Relaxed crystal structures

Na2Mn3SiO6 (P31m), relaxed in r2SCAN+U:
{"group": "P31m", "cell": {"a": 6.005, "c": 4.992}, "sites": [["Na", "2b", "1/3", "2/3", 0.385], ["Mn", "3c", 0.3336, 0, 0.8682], ["Si", "1a", 0, 0, 0.3607], ["O", "1a", 0, 0, 0.0246], ["O", "2b", "1/3", "2/3", 0.9156], ["O", "3c", 0.259, 0, 0.4563]]}

Na2Mn3O4 (P-3m1), relaxed in r2SCAN+U:
{"group": "P-3m1", "cell": {"a": 6.841, "c": 5.893}, "sites": [["Na", "1a", 0, 0, 0], ["Na", "3e", 0.5, 0, 0], ["Mn", "6i", 0.1782, 0.8218, 0.6276], ["O", "6i", 0.844, 0.156, 0.7207], ["O", "2d", "1/3", "2/3", 0.7756]]}

Mn6SiO8 (I-4), relaxed in r2SCAN+U:
{"group": "I-4", "cell": {"a": 5.611, "c": 12.427}, "sites": [["Mn", "4e", 0, 0, 0.1725], ["Mn", "8g", 0.134, 0.2857, 0.5466], ["Si", "2c", 0, 0.5, 0.25], ["O", "8g", 0.1393, 0.2872, 0.9287], ["O", "8g", 0.1765, 0.6786, 0.317]]}

Na2Mn9SiO12 (P3m1), relaxed in r2SCAN+U:
{"group": "P3m1", "cell": {"a": 6.693, "c": 8.18}, "sites": [["Si", "1a", 0, 0, 0.0014], ["Na", "1c", "2/3", "1/3", 0.3604], ["Na", "1b", "1/3", "2/3", 0.6531], ["Mn", "3d", 0.4969, 0.5031, 0], ["Mn", "3d", 0.1694, 0.8306, 0.325], ["Mn", "3d", 0.8396, 0.1604, 0.6645], ["O", "1a", 0, 0, 0.2017], ["O", "3d", 0.8652, 0.1348, 0.934], ["O", "1c", "2/3", "1/3", 0.6628], ["O", "3d", 0.4953, 0.5047, 0.2398], ["O", "1b", "1/3", "2/3", 0.9224], ["O", "3d", 0.1543, 0.8457, 0.5675]]}

Na2Mn3SiO6 (P-31m), relaxed in r2SCAN+U:
{"group": "P-31m", "cell": {"a": 5.21, "c": 11.204}, "sites": [["Na", "1a", 0, 0, 0], ["Si", "2c", "1/3", "2/3", 0], ["O", "6k", 0.3983, 0, 0.0878], ["Mn", "6k", 0.33, 0, 0.2684], ["O", "6k", 0.666, 0, 0.3581], ["Na", "1b", 0, 0, 0.5], ["Na", "2d", "1/3", "2/3", 0.5]]}

NaMn2O3 (P-31m), relaxed in r2SCAN+U:
{"group": "P-31m", "cell": {"a": 5.403, "c": 11.048}, "sites": [["Na", "1a", 0, 0, 0], ["Mn", "2c", "1/3", "2/3", 0], ["O", "6k", 0.3825, 0, 0.0937], ["Mn", "6k", 0.3309, 0, 0.2713], ["O", "6k", 0.6676, 0, 0.3565], ["Na", "1b", 0, 0, 0.5], ["Na", "2d", "1/3", "2/3", 0.5]]}

Na6Mn3Si2O10 (P1), relaxed in r2SCAN+U:
{"group": "P1", "cell": {"a": 5.626, "b": 5.692, "c": 10.435, "alpha": 91.7, "beta": 99.93, "gamma": 117.7}, "sites": [["Na", "1a", 0, 0, 0], ["Na", "1a", 0.0324, 0.629, 0.1999], ["Na", "1a", 0.1567, 0.1978, 0.3897], ["Na", "1a", 0.3378, 0.6446, 0.9067], ["Na", "1a", 0.5976, 0.2791, 0.9845], ["Na", "1a", 0.8656, 0.5184, 0.4855], ["Mn", "1a", 0.3152, 0.9558, 0.6906], ["Mn", "1a", 0.6397, 0.6011, 0.7171], ["Mn", "1a", 0.9502, 0.2246, 0.7097], ["Si", "1a", 0.5304, 0.8454, 0.4558], ["Si", "1a", 0.5993, 0.8892, 0.1596], ["O", "1a", 0.0034, 0.6046, 0.7266], ["O", "1a", 0.2737, 0.8886, 0.4812], ["O", "1a", 0.3338, 0.8966, 0.0718], ["O", "1a", 0.3361, 0.2855, 0.7857], ["O", "1a", 0.4986, 0.7794, 0.2975], ["O", "1a", 0.5113, 0.5797, 0.5172], ["O", "1a", 0.6612, 0.6705, 0.0886], ["O", "1a", 0.6644, 0.9524, 0.7987], ["O", "1a", 0.8234, 0.1101, 0.5105], ["O", "1a", 0.8716, 0.1806, 0.185]]}

Na3Mn3Si2O10 (Pm), relaxed in r2SCAN+U:
{"group": "Pm", "cell": {"a": 5.734, "b": 8.03, "c": 5.784, "beta": 119.35}, "sites": [["Na", "1a", 0, 0, 0], ["Na", "2c", 0.3298, 0.2682, 0.6518], ["Mn", "1b", 0.3508, 0.5, 0.0469], ["Mn", "1b", 0.7098, 0.5, 0.6281], ["Mn", "1b", 0.9456, 0.5, 0.2591], ["Si", "2c", 0.6678, 0.2006, 0.3133], ["O", "1a", 0.6681, 0, 0.3047], ["O", "1b", 0.0548, 0.5, 0.6741], ["O", "1b", 0.3241, 0.5, 0.3636], ["O", "1b", 0.6258, 0.5, 0.9349], ["O", "2c", 0.3803, 0.2599, 0.0682], ["O", "2c", 0.7013, 0.2574, 0.5982], ["O", "2c", 0.92, 0.2596, 0.2755]]}

Na4Mn3SiO7 (P3), relaxed in r2SCAN+U:
{"group": "P3", "cell": {"a": 5.607, "c": 8.058}, "sites": [["Mn", "3d", 0.343, 0.0054, 0], ["O", "3d", 0.662, 0.9988, 0.8744], ["O", "3d", 0.2735, -0.0015, 0.2407], ["Si", "1a", 0, 0, 0.3087], ["O", "1a", 0, 0, 0.5115], ["Na", "1b", "1/3", "2/3", 0.3208], ["Na", "3d", 0.3129, 0.01, 0.679]]}

Na2Mn3SiO6 (P31m), relaxed in HSE06:
{"group": "P31m", "cell": {"a": 5.98, "c": 5.046}, "sites": [["Na", "2b", "1/3", "2/3", 0.385], ["Mn", "3c", 0.3333, 0, 0.8693], ["Si", "1a", 0, 0, 0.3669], ["O", "1a", 0, 0, 0.0343], ["O", "2b", "1/3", "2/3", 0.9205], ["O", "3c", 0.2589, 0, 0.4642]]}
